Relaxed surfaces of Zr5As2Te4 (C2/m)

Miller indices refer to the conventional cell with roughly a = 20.7 Å, b = 3.9 Å, c = 6.7 Å, beta = 96.2°. A slab's termination, or an adsorbate's site, needn't be the most stable one. Unless it was free, the lattice is the bulk crystal's, which may come from another functional.

A (20-1) slab (4 As, 8 Te and 10 Zr atoms), relaxed in r2SCAN+D4:
22
Lattice="3.9464 0 0 1.9732 11.516 0 0 0 24.9271" pbc="T T F"
Te 3.946 10.523 7.366
As 3.946 6.593 7.835
Te 3.946 2.746 8.082
Zr 1.973 8.376 8.117
Zr 1.973 4.898 8.555
Zr 3.946 0.035 9.293
Zr 3.947 6.824 10.613
Te 1.973 9.024 10.828
Zr 3.946 3.24 10.998
As 1.973 5.057 11.206
Te 1.973 0.93 11.254
As 3.946 2.996 13.721
Te 3.946 7.123 13.673
Zr 1.973 4.813 13.929
Te 1.973 10.545 14.099
Zr 1.973 1.229 14.314
Zr 1.973 8.018 15.634
Zr 3.947 3.155 16.373
Te 1.973 5.307 16.845
Zr 1.973 11.194 16.81
As 1.973 1.46 17.092
Te 3.946 9.046 17.561

A (511) slab (10 As, 20 Te and 25 Zr atoms, net moment 0.3 μB), relaxed in r2SCAN+D4:
55
Lattice="7.9902 0 0 3.823 13.5592 0 0 0 26.2017" pbc="T T F"
Te 5.984 0.472 7.463
Te 1.985 0.621 7.459
As 5.99 4.338 7.744
As 1.997 4.489 7.995
Zr 3.96 2.63 8.156
Zr 8.014 2.614 8.181
Te 9.981 8.351 8.168
Te 5.984 8.321 8.276
Zr 4.141 6.098 8.429
Zr 7.854 6.096 8.422
Zr 9.794 11.185 8.366
Te 3.955 11.751 9.986
Te 7.688 11.868 9.979
Zr 7.994 9.029 10.26
Zr 1.899 0.519 10.425
Zr 6.119 0.377 10.464
Zr 5.913 4.173 10.576
As 4.075 2.14 10.682
As 7.914 2.316 10.763
Zr 2.07 3.924 10.774
Te 3.879 6.22 11.188
Te 8.086 6.16 11.21
Te 5.893 9.417 12.46
Te 9.919 9.402 12.453
Zr 3.818 11.612 12.909
Zr 7.951 11.551 12.962
Zr 5.966 6.593 13.101
As 5.901 13.323 13.058
As 9.853 13.423 13.144
Zr 3.98 1.636 13.239
Zr 8.114 1.574 13.292
Te 2.013 3.785 13.749
Te 6.039 3.77 13.741
Te 3.846 7.027 14.991
Te 8.053 6.967 15.014
Zr 9.861 9.263 15.428
As 4.017 10.871 15.439
As 7.856 11.047 15.52
Zr 6.018 9.014 15.626
Zr 5.812 12.809 15.737
Zr 10.032 12.667 15.776
Zr 3.937 4.158 15.942
Te 4.244 1.318 16.222
Te 7.976 1.436 16.216
Zr 2.138 2.001 17.836
Zr 4.077 7.091 17.78
Zr 7.79 7.089 17.773
Te 5.947 4.866 17.925
Te 1.95 4.836 18.034
Zr 3.917 10.573 18.021
Zr 7.971 10.557 18.046
As 9.935 8.698 18.207
As 5.941 8.849 18.458
Te 9.946 12.566 18.742
Te 5.947 12.714 18.738

A (100) slab (4 As, 8 Te and 10 Zr atoms, net moment 1.4 μB), relaxed in r2SCAN+D4 with the first 13 atoms held:
22
Lattice="3.9464 0 0 0 6.9476 0 0 0 35.0084" pbc="T T F"
Zr 1.973 5.82 12.838
Zr 0 2.127 12.851
As 1.973 3.436 14.128
As 0 6.837 14.32
Zr 1.973 1.198 15.598
Zr 0 4.453 15.611
Te 0 2.202 17.525
Te 1.973 5.788 17.484
Zr 0 4.533 19.216
Te 1.973 3.277 20.948
Te 0 6.864 20.907
Zr 1.973 0.919 22.834
Zr 0 4.612 22.821
Te 0 6.301 7.354
Zr 1.973 5.854 9.247
Te 1.973 1.139 10.904
Te 0 4.458 10.942
As 0 2.251 24.079
As 1.973 5.632 24.398
Zr 1.973 3.168 25.503
Zr 0 0.141 25.618
Te 1.973 1.137 27.539

A (100) slab (8 As, 16 Te and 20 Zr atoms, net moment 0.3 μB), relaxed in r2SCAN+D4:
44
Lattice="6.9476 0 0 0 7.8929 0 0 0 34.967" pbc="T T F"
Zr 6.932 0 8.051
Te 2.478 0 9.138
Te 5.662 2.118 9.161
Te 2.249 3.946 9.189
Te 5.662 5.775 9.161
Zr 0.038 0 11.005
Zr 3.34 2.059 11.121
Zr 0.103 3.946 11.117
Zr 3.34 5.834 11.121
As 4.629 0 12.36
As 4.664 3.946 12.419
As 1.09 1.952 12.567
As 1.09 5.941 12.567
Zr 2.407 0 13.859
Zr 5.655 1.978 13.876
Zr 2.4 3.946 13.861
Zr 5.655 5.915 13.876
Te 0.056 0 15.741
Te 0.035 3.946 15.748
Te 3.409 1.974 15.788
Te 3.409 5.919 15.788
Zr 5.74 1.947 17.484
Zr 5.74 5.946 17.484
Te 4.476 0 19.227
Te 1.123 1.974 19.179
Te 4.498 3.946 19.219
Te 1.123 5.919 19.179
Zr 2.126 0 21.108
Zr 5.826 1.978 21.091
Zr 2.132 3.946 21.106
Zr 5.826 5.915 21.091
As 3.443 1.952 22.4
As 3.443 5.941 22.4
As 6.816 3.946 22.548
As 6.851 0 22.607
Zr 1.193 2.059 23.846
Zr 1.193 5.834 23.846
Zr 4.429 3.946 23.85
Zr 4.495 0 23.962
Te 2.054 0 25.829
Te 5.818 2.118 25.806
Te 2.284 3.946 25.778
Te 5.818 5.775 25.806
Zr 4.549 0 26.916
